Relaxed surfaces of UBi2O6 (Immm)

Miller indices refer to the conventional cell with roughly a = 3.9 Å, b = 11.6 Å, c = 5.5 Å. A slab's termination, or an adsorbate's site, needn't be the most stable one. Unless it was free, the lattice is the bulk crystal's, which may come from another functional.

A (011) slab (6 Bi, 18 O and 3 U atoms), relaxed in r2SCAN with the first 9 atoms held:
27
Lattice="3.9624 0 0 1.9812 6.3039 0 0 0 29.052" pbc="T T F"
O 3.962 5.677 12.624
Bi 1.981 1.884 12.859
O 1.981 4.167 13.39
O 3.962 2.624 14.088
U 3.962 4.711 14.526
O 1.981 0.494 14.965
O 1.981 5.256 15.662
Bi 3.962 1.234 16.193
O 3.962 3.746 16.428
O 3.962 2.992 7.895
Bi 3.962 5.729 8.13
O 1.981 1.421 8.899
O 1.981 6.187 8.935
U 3.962 2.269 9.584
O 3.962 4.615 9.95
O 1.981 2.999 10.789
Bi 1.981 5.143 11.23
O 3.962 1.393 11.373
O 1.981 1.726 17.679
Bi 1.981 4.279 17.822
O 3.962 0.12 18.263
O 3.962 4.808 19.102
U 1.981 0.85 19.468
O 1.981 3.235 20.117
O 3.962 1.698 20.153
Bi 3.962 3.693 20.922
O 1.981 0.127 21.157

A (112) slab (10 Bi, 30 O and 5 U atoms), relaxed in r2SCAN with the first 17 atoms held:
45
Lattice="6.6079 0 0 -1.9846 8.4337 0 0 0 26.9844" pbc="T T F"
O 0.054 2.848 11.373
O 3.558 1.036 12.011
Bi 0.273 7.398 12.037
O -0.792 5.198 12.115
Bi 3.42 5.673 12.745
O 4.485 7.873 12.666
O 2.12 3.602 12.771
O 5.623 1.79 13.409
U 0.129 3.855 13.492
O 1.242 5.92 13.576
Bi 3.446 2.036 14.239
O 4.746 4.108 14.213
O 0.396 8.27 14.318
Bi -0.015 0.311 14.948
O 1.05 2.511 14.869
O 3.308 6.674 14.974
O 0.204 4.862 15.611
O 1.705 6.819 7.737
O 4.542 5.709 8.18
Bi -1.01 7.607 8.435
O 1.359 4.142 9.094
U 2.53 5.99 9.15
O 3.726 7.858 9.374
Bi -0.801 4.38 9.781
O 0.063 6.432 9.841
O 4.763 1.839 9.923
O 1.113 0.604 10.369
O 3.495 4.838 10.486
Bi 2.188 2.534 10.656
O 2.332 7.061 11.236
U 5.553 0.739 11.256
O 4.533 0.648 15.748
U 1.313 6.97 15.728
Bi 4.678 5.175 16.329
O 3.371 2.872 16.498
O -0.856 7.105 16.615
O 0.194 1.277 17.144
O 2.103 5.871 17.061
Bi 1.059 3.329 17.204
O 1.155 8.285 17.61
U 4.336 1.719 17.834
O 5.507 3.568 17.89
Bi 1.268 0.102 18.549
O 2.323 2 18.804
O 5.16 0.89 19.248
